Relaxed structures from a DFT study of an O vacancy near the interface of Al2O3 on Al0.25Ga0.75N(0001)

They can include metastable forms and reference structures, such as a clean host or a free molecule. Learned potentials proposed many of the starting structures, and made any amorphous part.

A periodic cell (Al71Ga56H4N75O78, charge +2), relaxed in r2SCAN:
284
Lattice="11.4785 0 0 -0.4415 11.47 0 -0.3357 -0.4538 23.5157" pbc="T T T"
N 5.613 3.188 0.024
N 2.582 3.989 0.103
N 10.995 4.767 0.138
N 7.891 5.481 0.075
N 6.93 8.599 0.121
N 3.943 9.342 0.119
N 0.383 1.68 0.196
N 8.759 2.389 0.181
N 4.743 6.313 0.159
N 1.756 7.091 0.24
N 6.56 0.169 0.29
N 10.058 7.828 0.293
N 9.129 10.89 0.317
Al 5.21 1.464 0.732
Ga 2.206 2.18 0.719
Ga 7.394 3.715 0.716
Ga 2.546 10.616 0.68
Ga 10.505 2.995 0.789
Ga 4.359 4.489 0.759
Ga 1.263 5.251 0.807
Ga 9.615 5.988 0.822
Ga 6.572 6.767 0.756
Al 3.508 7.593 0.788
Ga 0.359 8.367 0.81
Al 5.667 9.837 0.807
Ga 10.957 11.342 0.811
Al 8.305 0.702 0.881
Ga 8.677 9.064 0.881
N 5.18 1.397 2.654
N 2.166 2.167 2.681
N 10.527 2.966 2.724
N 7.408 3.723 2.692
N 4.331 4.497 2.706
N 1.259 5.302 2.747
N 6.534 6.799 2.706
N 3.408 7.568 2.678
N 5.656 9.888 2.695
N 2.552 10.668 2.655
N 10.953 11.372 2.741
N 8.248 0.674 2.751
N 9.628 6.01 2.763
N 0.402 8.311 2.752
N 8.727 9.081 2.793
Al 6.506 0.175 3.321
Al 3.449 0.923 3.314
Ga 5.645 3.197 3.322
Ga 2.566 3.975 3.337
Ga 4.759 6.295 3.332
Al 1.695 7.052 3.348
Ga 3.867 9.367 3.316
Ga 0.379 1.694 3.357
Ga 8.742 2.466 3.36
Ga 10.967 4.746 3.385
Ga 7.84 5.506 3.355
Ga 10.079 7.808 3.371
Ga 6.949 8.58 3.385
Ga 0.818 10.113 3.374
Ga 9.167 10.88 3.385
N 6.515 0.173 5.22
N 3.405 0.89 5.232
N 1.667 7.036 5.249
N 0.316 1.721 5.309
N 8.78 2.475 5.313
N 5.641 3.214 5.273
N 2.547 3.974 5.286
N 10.93 4.706 5.339
N 7.806 5.546 5.306
N 4.791 6.316 5.29
N 10.035 7.839 5.319
N 6.982 8.56 5.335
N 3.835 9.385 5.269
N 0.828 10.124 5.32
N 9.169 10.834 5.334
Ga 11.389 -0.086 5.943
Ga 8.277 0.676 5.912
Ga 5.175 1.426 5.89
Ga 2.103 2.189 5.936
Al 10.503 2.956 5.942
Ga 7.411 3.733 5.914
Ga 4.319 4.509 5.887
Ga 1.226 5.256 5.938
Ga 9.603 6.025 5.91
Al 6.522 6.807 5.901
Ga 3.426 7.581 5.904
Ga 0.349 8.323 5.919
Al 8.727 9.082 5.915
Ga 5.625 9.865 5.899
Al 2.552 10.628 5.908
N 5.156 1.447 7.845
N 4.26 4.496 7.833
N 6.514 6.809 7.794
N 8.733 9.094 7.813
N 5.57 9.872 7.848
N 2.564 10.603 7.81
N -0.065 -0.052 7.902
N 8.27 0.706 7.871
N 2.056 2.228 7.92
N 10.486 2.904 7.856
N 7.425 3.701 7.87
N 1.243 5.223 7.919
N 9.604 6.011 7.855
N 3.422 7.619 7.864
N 0.34 8.311 7.871
Ga 5.616 3.236 8.442
Ga 4.744 6.296 8.421
Ga 6.941 8.619 8.434
Ga 6.49 0.184 8.491
Ga 3.395 0.917 8.493
Al 0.323 1.689 8.52
Al 8.732 2.447 8.454
Al 2.562 3.973 8.478
Ga 10.897 4.722 8.49
Ga 7.823 5.526 8.457
Ga 1.667 7.046 8.498
Ga 10.044 7.796 8.481
Al 3.847 9.374 8.466
Ga 0.802 10.092 8.507
Ga 9.181 10.885 8.467
N 8.749 2.466 10.346
N 5.582 3.273 10.394
N 2.627 3.984 10.405
N 7.782 5.544 10.413
N 4.74 6.271 10.355
N 10.037 7.77 10.434
N 6.904 8.7 10.38
N 3.836 9.406 10.373
N 9.194 10.887 10.412
N 6.442 0.192 10.457
N 3.369 0.883 10.472
N 0.291 1.688 10.482
N 10.851 4.702 10.473
N 1.668 7.018 10.487
N 0.837 10.046 10.475
Ga 7.386 3.721 10.916
Ga 1.202 5.194 10.909
Ga 5.125 1.504 11.023
Ga 2.085 2.213 11.021
Al 10.431 2.932 11.018
Al 4.356 4.557 11.011
Ga 6.473 6.872 10.957
Ga 3.465 7.594 10.973
Ga 8.719 9.116 10.954
Al 5.563 9.911 11.019
Ga -0.083 -0.182 11.121
Ga 8.26 0.675 11.051
Ga 9.513 6.023 11.134
Ga 0.318 8.261 11.108
Al 2.534 10.597 11.095
H 8.275 0.637 12.581
O 6.508 7.362 12.742
O 7.334 3.416 12.77
O 4.667 4.73 12.811
O 1.08 4.963 12.767
O 3.798 7.478 12.8
O 8.99 8.986 12.795
O 5.253 9.925 12.773
O 4.784 1.978 12.878
O 10.398 2.977 12.857
O -0.291 10.713 12.93
O 2.536 10.8 12.9
O 1.923 2.368 12.976
O 8.936 6.148 12.977
O 0.174 7.875 13.02
Al 8.067 7.689 13.528
Al 0.556 3.424 13.586
Al 5.697 3.378 13.655
Al 5.23 8.313 13.708
Al 8.761 2.9 13.754
Al 3.936 6.042 13.819
Al 0.794 6.387 13.786
Al 10.517 9.217 13.838
Al 4.089 10.776 13.893
Al 3.365 2.1 13.989
Al 1.095 11.152 14.108
O 8.665 1.307 14.555
Al 9.275 5.746 14.705
O 2.359 6.197 14.708
O -0.426 5.613 14.754
O 6.89 8.575 14.803
O 5.553 0.374 14.901
O 0.392 0.842 14.919
O 4.163 3.413 14.937
O 4.115 9.305 14.914
O 3.126 0.628 15.009
O 5.038 6.783 14.952
O 9.447 7.642 14.97
O 0.694 9.629 15.05
O 6.725 2.938 15.117
O 9.066 4.008 15.075
O 9.473 10.188 15.085
Al 10.124 0.454 15.165
O 0.746 3.408 15.332
Al 7.06 1.113 15.44
O 7.517 5.878 15.597
Al 7.981 9.578 15.82
Al 6.431 7.231 16.027
Al 7.544 4.144 16.242
Al -0.188 4.765 16.349
Al 4.542 0.748 16.432
Al 0.48 1.945 16.424
O 7.35 11.084 16.393
Al 2.342 6.244 16.48
Al 3.996 9.026 16.604
O 10.253 1.296 16.683
Al 4.398 3.764 16.669
Al 0.854 9.11 16.667
Al 9.538 7.511 16.78
O 9.717 5.781 17.009
O 2.447 8.042 16.979
O 6.209 1.359 17.092
O 0.779 6.01 17.07
O 7.969 8.287 17.075
O 3.857 2.192 17.342
O 5.977 4.386 17.282
O 3.333 5.059 17.328
O 5.251 7.938 17.285
O 10.782 8.646 17.388
O 3.974 10.649 17.392
O -0.194 3.385 17.54
O 1.356 1.147 17.719
O 8.554 3.656 17.713
Al 7.299 0.344 17.939
Al 9.679 2.323 17.977
O 1.433 9.855 18.171
Al 9.153 5.2 18.65
O 8.645 1.026 18.759
Al 1.6 -0.047 18.881
Al 5.098 7.59 19.04
Al 2 8.306 18.987
O 6.084 10.628 18.984
Al 3.527 2.257 19.109
Al 6.001 4.564 19.089
O 2.204 3.499 19.224
Al 3.021 5.159 19.246
O 9.819 7.104 19.243
Al 10.306 8.812 19.159
O 9.031 10.06 19.227
Al 0.375 3.329 19.309
O 4.722 5.904 19.33
Al 4.272 10.585 19.251
O 10.735 1.973 19.45
O 1.835 6.53 19.403
O 3.713 8.776 19.376
O 3.28 0.421 19.546
O 10.747 4.788 19.532
O 4.97 3.192 19.615
O 7.617 5.113 19.619
Al 7.348 9.557 19.59
Al 10.07 0.362 19.733
O 6.61 8.002 19.745
Al -0.011 6.454 19.807
O 0.424 8.389 20.013
O -0.106 11.043 20.146
O 4.426 10.668 21.133
O 6.789 1.974 21.244
O 0.618 3.462 21.217
O 3.118 4.978 21.156
O 3.483 2.142 21.31
O 9.383 0.515 21.374
O 5.86 4.706 21.448
O 7.339 9.657 21.376
O 2.118 9.97 21.361
Al 5.351 2.878 21.521
O 9.005 3.733 21.48
O -0.523 6.215 21.54
O 4.806 7.616 21.47
O 10.022 9.098 21.491
Al 0.347 9.687 21.473
Al 3.424 0.261 21.578
Al 7.653 5.029 21.57
O 8.044 6.817 21.607
Al 6.672 8.009 21.7
Al 8.395 2.016 21.816
Al 2.303 3.507 21.755
Al 10.671 4.391 21.759
Al 4.51 5.839 21.817
Al 3.725 9.11 21.769
Al 9.675 7.37 21.982
Al 8.784 10.351 22.034
H -0.004 1.236 22.692
H 1.324 6.592 22.741
H 6.261 -0.28 22.779
N 3.196 0.44 23.486
N 0.424 9.664 23.479

A periodic cell (Al71Ga56H4N75O78, charge +1, net moment 1 μB), relaxed in r2SCAN:
284
Lattice="11.4785 0 0 -0.4415 11.47 0 -0.3357 -0.4538 23.5157" pbc="T T T"
N 3.533 0.94 0.064
N 5.609 3.208 0.053
N 2.559 4.018 0.108
N 10.973 4.79 0.141
N 7.877 5.505 0.079
N 0.37 1.706 0.216
N 8.743 2.409 0.191
N 4.723 6.325 0.184
N 1.739 7.109 0.25
N 6.919 8.617 0.156
N 3.931 9.362 0.198
N 6.548 0.189 0.319
N 10.045 7.839 0.34
N 9.113 10.922 0.361
Ga 2.189 2.211 0.745
Ga 7.381 3.741 0.723
Ga 2.541 10.652 0.72
Al 5.212 1.491 0.769
Ga 10.492 3.013 0.789
Ga 4.342 4.499 0.77
Ga 1.243 5.275 0.808
Ga 9.595 6.001 0.839
Ga 6.556 6.783 0.77
Al 3.49 7.605 0.821
Ga 0.358 8.395 0.817
Al 5.657 9.859 0.838
Ga 10.957 11.364 0.815
Al 8.291 0.729 0.906
Ga 8.665 9.089 0.908
N 5.181 1.415 2.69
N 2.155 2.19 2.707
N 10.519 2.982 2.729
N 7.402 3.742 2.705
N 4.321 4.51 2.722
N 6.525 6.814 2.723
N 3.398 7.58 2.707
N 5.653 9.907 2.726
N 2.545 10.687 2.689
N 8.24 0.695 2.776
N 1.247 5.321 2.753
N 9.619 6.022 2.78
N 0.397 8.329 2.764
N 8.72 9.098 2.818
N 10.949 11.387 2.752
Al 6.502 0.192 3.348
Al 3.444 0.945 3.331
Ga 5.641 3.216 3.336
Ga 2.554 3.995 3.35
Ga 4.752 6.307 3.345
Ga 3.861 9.383 3.333
Ga 0.369 1.71 3.367
Ga 8.736 2.486 3.372
Ga 10.959 4.759 3.392
Ga 7.832 5.522 3.367
Al 1.684 7.067 3.361
Ga 10.075 7.822 3.377
Ga 6.943 8.594 3.402
Ga 0.81 10.13 3.39
Ga 9.164 10.899 3.396
N 6.514 0.184 5.243
N 3.401 0.903 5.247
N 0.311 1.73 5.318
N 8.778 2.486 5.323
N 5.639 3.226 5.286
N 2.542 3.988 5.298
N 10.927 4.715 5.346
N 7.804 5.557 5.316
N 4.788 6.327 5.302
N 1.661 7.047 5.26
N 10.033 7.849 5.327
N 3.833 9.397 5.285
N 0.824 10.135 5.334
N 9.168 10.846 5.345
N 6.98 8.571 5.351
Ga 8.278 0.686 5.925
Ga 5.17 1.438 5.901
Ga 2.098 2.2 5.943
Al 10.501 2.966 5.95
Ga 7.409 3.744 5.922
Ga 4.315 4.521 5.893
Ga 1.221 5.268 5.948
Ga 9.602 6.036 5.916
Al 6.52 6.817 5.909
Ga 3.423 7.592 5.911
Ga 0.345 8.335 5.93
Al 8.727 9.092 5.924
Ga 5.623 9.874 5.913
Al 2.548 10.64 5.919
Ga 11.386 -0.076 5.955
N 4.261 4.503 7.833
N 6.518 6.814 7.797
N 8.739 9.099 7.819
N 2.563 10.61 7.818
N -0.064 -0.049 7.912
N 8.274 0.709 7.881
N 5.153 1.451 7.851
N 2.053 2.232 7.922
N 10.488 2.908 7.859
N 7.426 3.705 7.872
N 1.243 5.231 7.923
N 9.606 6.017 7.858
N 3.423 7.628 7.867
N 0.341 8.318 7.878
N 5.572 9.878 7.86
Ga 5.616 3.241 8.441
Ga 4.745 6.303 8.419
Ga 6.948 8.623 8.438
Ga 6.491 0.193 8.498
Ga 3.391 0.922 8.503
Al 0.323 1.691 8.53
Al 8.735 2.453 8.456
Al 2.563 3.975 8.475
Ga 10.897 4.725 8.493
Ga 7.826 5.53 8.46
Ga 1.669 7.056 8.503
Ga 10.048 7.798 8.493
Al 3.847 9.381 8.473
Ga 0.804 10.097 8.522
Ga 9.185 10.886 8.482
N 8.754 2.469 10.341
N 4.747 6.276 10.345
N 5.583 3.272 10.383
N 2.635 3.981 10.389
N 7.789 5.54 10.409
N 10.047 7.762 10.441
N 6.916 8.698 10.377
N 3.842 9.413 10.374
N 9.2 10.881 10.425
N 6.446 0.201 10.461
N 3.362 0.885 10.476
N 0.29 1.682 10.482
N 10.857 4.697 10.465
N 1.676 7.024 10.482
N 0.844 10.044 10.486
Ga 7.385 3.718 10.912
Ga 1.212 5.195 10.884
Ga 8.268 0.68 11.046
Ga 5.116 1.509 11.028
Ga 2.078 2.22 11.036
Al 10.437 2.929 11.02
Al 4.36 4.558 10.994
Ga 6.483 6.867 10.954
Ga 3.474 7.597 10.974
Ga 8.729 9.108 10.975
Al 5.577 9.91 11.002
Ga -0.076 -0.19 11.148
Ga 9.522 6.011 11.144
Ga 0.325 8.259 11.129
Al 2.539 10.599 11.11
H 8.31 0.668 12.575
O 1.112 4.959 12.721
O 6.547 7.34 12.73
O 5.303 9.914 12.75
O 10.384 2.965 12.849
O 7.309 3.376 12.752
O 4.686 4.737 12.776
O 3.828 7.479 12.788
O 9.023 8.952 12.802
O 4.74 1.991 12.865
O -0.268 10.677 12.941
O 2.562 10.795 12.916
O 1.886 2.39 12.964
O 8.955 6.098 12.975
O 0.203 7.861 13.034
Al 8.111 7.645 13.535
Al 5.671 3.374 13.639
Al 0.523 3.476 13.604
Al 8.737 2.843 13.722
Al 5.275 8.293 13.701
Al 3.949 6.03 13.801
Al 0.809 6.356 13.768
Al 10.538 9.189 13.889
Al 4.133 10.741 13.858
Al 3.317 2.126 13.987
Al 1.093 11.149 14.153
O 8.614 1.263 14.558
O -0.401 5.442 14.647
Al 9.299 5.677 14.723
O 2.37 6.146 14.664
O 6.926 8.549 14.775
O 5.501 0.396 14.878
O 0.338 0.834 14.894
O 4.127 3.467 14.894
O 5.062 6.758 14.924
O 9.525 7.582 14.943
O 4.203 9.304 14.889
O 3.052 0.684 15.028
O 9.019 3.939 15.04
O 6.67 2.916 15.101
O 0.687 9.651 15.11
O 9.438 10.171 15.084
Al 10.09 0.432 15.166
O 0.803 3.363 15.342
Al 7.012 1.097 15.447
O 7.516 5.846 15.549
Al 7.963 9.559 15.837
Al 6.458 7.211 16.002
Al 7.513 4.116 16.196
Al -0.14 4.726 16.322
Al 4.476 0.762 16.41
Al 0.466 1.902 16.409
Al 2.34 6.315 16.435
O 7.28 11.042 16.426
Al 4.349 3.821 16.625
Al 3.997 9.026 16.581
O 10.218 1.288 16.674
O 2.48 8.077 16.74
Al 0.932 9.066 16.732
Al 9.581 7.441 16.764
O 9.727 5.68 16.856
O 0.752 6.065 16.971
O 7.991 8.213 17.016
O 6.164 1.361 17.083
O 5.943 4.413 17.238
O 5.293 7.944 17.229
O 3.815 2.248 17.282
O 3.289 5.107 17.317
O 10.757 8.687 17.301
O 3.937 10.662 17.347
O -0.187 3.359 17.527
O 1.316 1.051 17.675
O 8.511 3.635 17.685
Al 7.232 0.35 17.96
Al 9.654 2.31 17.97
O 1.471 9.76 18.316
Al 9.103 5.194 18.563
O 8.614 1.012 18.753
Al 1.578 -0.076 18.9
Al 3.516 2.294 19.043
Al 5.96 4.58 19.044
O 9.676 7.038 18.965
Al 5.092 7.608 18.965
Al 10.14 8.786 18.984
O 5.974 10.713 19.073
O 2.181 3.522 19.221
Al 2.963 5.222 19.235
Al 4.143 10.581 19.236
Al 0.34 3.344 19.306
O 4.697 5.928 19.312
O 3.742 8.757 19.26
O 8.913 10.037 19.252
O 10.709 1.971 19.45
O 1.733 6.553 19.41
O 3.278 0.498 19.463
O 10.688 4.791 19.463
Al 1.925 8.375 19.478
O 4.964 3.2 19.589
O 7.577 5.11 19.59
Al 10.045 0.347 19.735
Al -0.139 6.476 19.725
Al 7.229 9.639 19.679
O 6.556 8.057 19.768
O 0.09 8.323 19.928
O -0.188 10.97 20.088
O 0.583 3.527 21.206
O 3.083 5.034 21.153
O 1.992 8.894 21.222
O 4.058 10.618 21.174
O 6.753 1.964 21.267
O 9.343 0.523 21.377
O 3.505 2.244 21.359
Al 5.328 2.896 21.518
O 8.966 3.743 21.479
O 5.832 4.714 21.466
Al 7.624 5.05 21.542
O 10.814 6.225 21.474
O 4.801 7.608 21.534
Al 0.296 9.621 21.468
O 7.252 9.709 21.454
Al 3.253 0.442 21.649
O 8.003 6.845 21.604
O 9.95 9.123 21.62
Al 6.627 8.027 21.726
Al 8.365 2.025 21.822
Al 2.272 3.563 21.75
Al 10.621 4.418 21.761
Al 4.489 5.845 21.837
Al 3.647 8.998 21.851
Al 9.621 7.401 22.038
Al 8.739 10.377 22.077
H 0.031 1.236 22.709
H 1.351 6.647 22.745
H 6.242 -0.255 22.808
N 0.437 9.696 23.491

A periodic cell (Al71Ga56H4N75O78), relaxed in r2SCAN:
284
Lattice="11.4785 0 0 -0.4415 11.47 0 -0.3357 -0.4538 23.5157" pbc="T T T"
N 3.517 0.891 0.032
N 5.596 3.181 0.032
N 2.556 3.99 0.112
N 7.873 5.489 0.076
N 0.813 10.059 0.085
N 0.377 1.667 0.204
N 8.748 2.394 0.177
N 10.976 4.78 0.151
N 4.727 6.294 0.199
N 6.936 8.596 0.177
N 3.966 9.333 0.247
N 6.552 0.167 0.324
N 1.751 7.072 0.285
N 10.053 7.826 0.341
N 9.129 10.913 0.342
Al 5.192 1.46 0.747
Ga 2.109 2.159 0.709
Ga 10.562 2.928 0.743
Ga 7.389 3.712 0.705
Ga 4.329 4.465 0.772
Ga 1.246 5.237 0.822
Ga 9.597 5.978 0.838
Ga 6.561 6.763 0.779
Al 3.5 7.574 0.847
Ga 2.57 10.621 0.768
Ga 10.987 11.41 0.791
Al 8.308 0.716 0.895
Ga 0.36 8.337 0.881
Ga 8.687 9.094 0.907
Al 5.684 9.838 0.865
N 5.184 1.393 2.678
N 2.178 2.171 2.72
N 10.515 2.972 2.73
N 7.401 3.723 2.695
N 4.326 4.49 2.726
N 6.531 6.796 2.733
N 3.406 7.558 2.732
N 5.668 9.889 2.748
N 2.561 10.665 2.723
N 8.248 0.678 2.771
N 1.254 5.296 2.769
N 9.62 6.008 2.783
N 0.402 8.293 2.811
N 8.729 9.082 2.822
N 10.953 11.349 2.768
Al 6.513 0.181 3.344
Al 3.45 0.933 3.339
Ga 0.375 1.69 3.328
Ga 5.645 3.193 3.327
Ga 3.876 9.362 3.349
Ga 8.748 2.474 3.357
Ga 2.559 3.964 3.351
Ga 10.959 4.733 3.387
Ga 7.837 5.498 3.364
Ga 4.761 6.282 3.352
Al 1.693 7.035 3.383
Ga 10.073 7.801 3.392
Ga 6.958 8.575 3.408
Ga 0.811 10.111 3.399
Ga 9.177 10.885 3.395
N 6.522 0.174 5.243
N 3.412 0.889 5.258
N 0.317 1.717 5.31
N 8.781 2.473 5.321
N 5.646 3.212 5.284
N 2.549 3.975 5.306
N 7.81 5.541 5.318
N 4.798 6.311 5.311
N 1.671 7.03 5.28
N 10.036 7.834 5.341
N 3.843 9.38 5.3
N 0.833 10.118 5.348
N 10.932 4.704 5.351
N 6.989 8.555 5.359
N 9.171 10.832 5.352
Ga -0.085 -0.084 5.948
Ga 8.287 0.676 5.921
Ga 5.178 1.426 5.901
Ga 2.098 2.185 5.936
Al 10.508 2.95 5.941
Ga 7.416 3.729 5.92
Ga 4.322 4.504 5.894
Ga 9.607 6.021 5.92
Al 6.53 6.802 5.914
Ga 3.433 7.576 5.919
Ga 0.351 8.321 5.935
Al 8.735 9.081 5.931
Ga 5.635 9.863 5.913
Al 2.556 10.626 5.922
Ga 1.226 5.25 5.952
N 4.268 4.494 7.836
N 6.527 6.804 7.804
N 8.748 9.09 7.827
N 2.571 10.601 7.822
N -0.057 -0.056 7.911
N 8.281 0.702 7.881
N 5.161 1.445 7.853
N 2.058 2.224 7.923
N 10.493 2.899 7.858
N 7.434 3.699 7.876
N 1.248 5.222 7.931
N 9.611 6.009 7.864
N 3.432 7.618 7.875
N 0.346 8.308 7.885
N 5.582 9.871 7.861
Ga 5.624 3.235 8.441
Ga 4.754 6.294 8.423
Ga 6.957 8.616 8.44
Ga 6.5 0.188 8.495
Ga 3.397 0.917 8.498
Al 0.328 1.684 8.528
Al 8.742 2.444 8.457
Al 2.57 3.967 8.474
Ga 10.9 4.716 8.496
Ga 7.836 5.522 8.469
Ga 1.675 7.048 8.506
Ga 10.055 7.789 8.502
Al 3.856 9.374 8.47
Ga 0.809 10.091 8.52
Ga 9.193 10.88 8.481
N 8.758 2.462 10.344
N 4.756 6.273 10.349
N 5.59 3.272 10.383
N 2.643 3.98 10.388
N 7.801 5.538 10.422
N 6.924 8.697 10.378
N 3.85 9.412 10.369
N 9.208 10.878 10.424
N 6.452 0.201 10.455
N 3.37 0.884 10.47
N 0.294 1.679 10.483
N 10.858 4.695 10.469
N 1.683 7.024 10.485
N 10.054 7.758 10.451
N 0.851 10.042 10.483
Ga 7.392 3.715 10.914
Ga 1.216 5.195 10.878
Ga 5.123 1.508 11.021
Ga 2.084 2.218 11.029
Al 10.44 2.926 11.022
Al 4.367 4.557 10.998
Ga 6.492 6.867 10.96
Ga 3.482 7.598 10.971
Ga 8.738 9.107 10.982
Al 5.585 9.911 10.995
Ga 8.273 0.672 11.052
Ga 0.331 8.261 11.138
Al 2.546 10.598 11.102
Ga -0.07 -0.195 11.153
Ga 9.528 6.013 11.175
H 8.302 0.635 12.58
O 1.107 4.966 12.71
O 6.559 7.349 12.731
O 5.311 9.932 12.739
O 7.314 3.385 12.753
O 4.697 4.745 12.781
O 3.848 7.499 12.783
O 9.033 8.961 12.807
O 4.744 2.003 12.852
O 10.385 2.976 12.85
O -0.26 10.667 12.938
O 2.567 10.798 12.903
O 1.897 2.402 12.952
O 8.97 6.124 13.012
O 0.215 7.865 13.035
Al 8.119 7.662 13.548
Al 5.677 3.377 13.642
Al 0.53 3.485 13.588
Al 8.741 2.888 13.742
Al 5.295 8.317 13.7
Al 3.978 6.055 13.795
Al 0.818 6.361 13.764
Al 4.138 10.763 13.846
Al 10.54 9.181 13.919
Al 3.323 2.131 13.978
Al 1.096 11.152 14.145
O 8.619 1.292 14.551
O -0.402 5.471 14.639
O 2.392 6.135 14.635
O 0.344 0.876 14.845
Al 9.308 5.743 14.801
O 6.936 8.575 14.759
O 5.507 0.42 14.856
O 4.14 3.452 14.901
O 5.074 6.791 14.929
O 4.227 9.332 14.879
O 3.066 0.681 15.005
O 9.54 7.646 14.998
Al 10.103 0.467 15.145
O 6.683 2.932 15.099
O 9.024 3.981 15.054
O 0.708 9.656 15.104
O 9.448 10.212 15.078
O 0.833 3.413 15.318
Al 7.02 1.103 15.44
O 7.501 5.864 15.555
Al 7.991 9.561 15.831
Al 6.486 7.252 16.014
Al 7.498 4.144 16.195
Al -0.126 4.787 16.31
Al 4.479 0.774 16.399
Al 0.479 1.959 16.36
Al 2.371 6.322 16.403
O 7.267 11.035 16.407
O 10.244 1.341 16.644
Al 4.345 3.811 16.637
Al 4.021 9.039 16.565
O 2.531 8.072 16.681
Al 0.968 9.015 16.708
O 9.731 5.736 16.84
O 0.756 6.165 16.904
Al 9.606 7.516 16.931
O 7.954 8.213 17.003
O 6.155 1.356 17.062
O 5.299 7.959 17.233
O 3.831 2.243 17.303
O 5.93 4.401 17.257
O 3.27 5.097 17.303
O 10.785 8.816 17.311
O 3.934 10.672 17.34
O 1.423 1.109 17.533
O -0.176 3.415 17.496
O 8.507 3.7 17.668
Al 7.198 0.323 17.943
Al 9.648 2.381 17.916
O 1.558 9.71 18.292
Al 9.092 5.248 18.547
Al 1.538 -0.102 18.686
O 8.559 1.097 18.655
O 9.737 7.173 18.893
Al 5.088 7.587 18.956
Al 10.323 9.182 19.03
Al 3.464 2.275 19.056
Al 5.946 4.565 19.068
O 5.924 10.725 19.095
O 2.153 3.527 19.196
Al 2.938 5.213 19.233
O 8.768 10.062 19.21
Al 4.09 10.559 19.227
Al 0.302 3.405 19.299
O 4.674 5.912 19.303
O 3.749 8.732 19.268
O 10.662 2.039 19.413
O 10.666 4.864 19.417
O 1.706 6.544 19.377
O -0.461 10.912 19.418
O 3.175 0.462 19.474
Al 1.959 8.344 19.521
Al 9.932 0.402 19.602
O 4.929 3.177 19.614
O 7.568 5.138 19.584
Al -0.179 6.555 19.698
Al 7.17 9.624 19.703
O 6.525 8.037 19.791
O 0.157 8.396 19.992
O 0.571 3.597 21.173
O 3.084 5.009 21.154
O 3.976 10.567 21.167
O 9.315 0.527 21.288
O 6.768 1.98 21.255
O 3.413 2.184 21.331
O 2.074 8.643 21.33
H 1.633 -0.413 21.387
O 5.835 4.7 21.447
Al 5.319 2.873 21.511
O 8.973 3.761 21.473
Al 7.629 5.047 21.539
O 10.81 6.259 21.457
O 7.276 9.683 21.477
Al 3.198 0.383 21.635
O 8.022 6.843 21.606
O 4.835 7.57 21.573
O 10.03 9.166 21.628
Al 6.646 8.008 21.749
Al 0.449 9.407 21.699
Al 8.387 2.026 21.81
Al 2.239 3.553 21.761
Al 10.619 4.442 21.787
Al 4.488 5.816 21.852
Al 3.697 8.938 21.909
Al 9.627 7.43 22.037
Al 8.779 10.407 22.048
H 6.262 -0.29 22.815
H 1.366 6.625 22.781
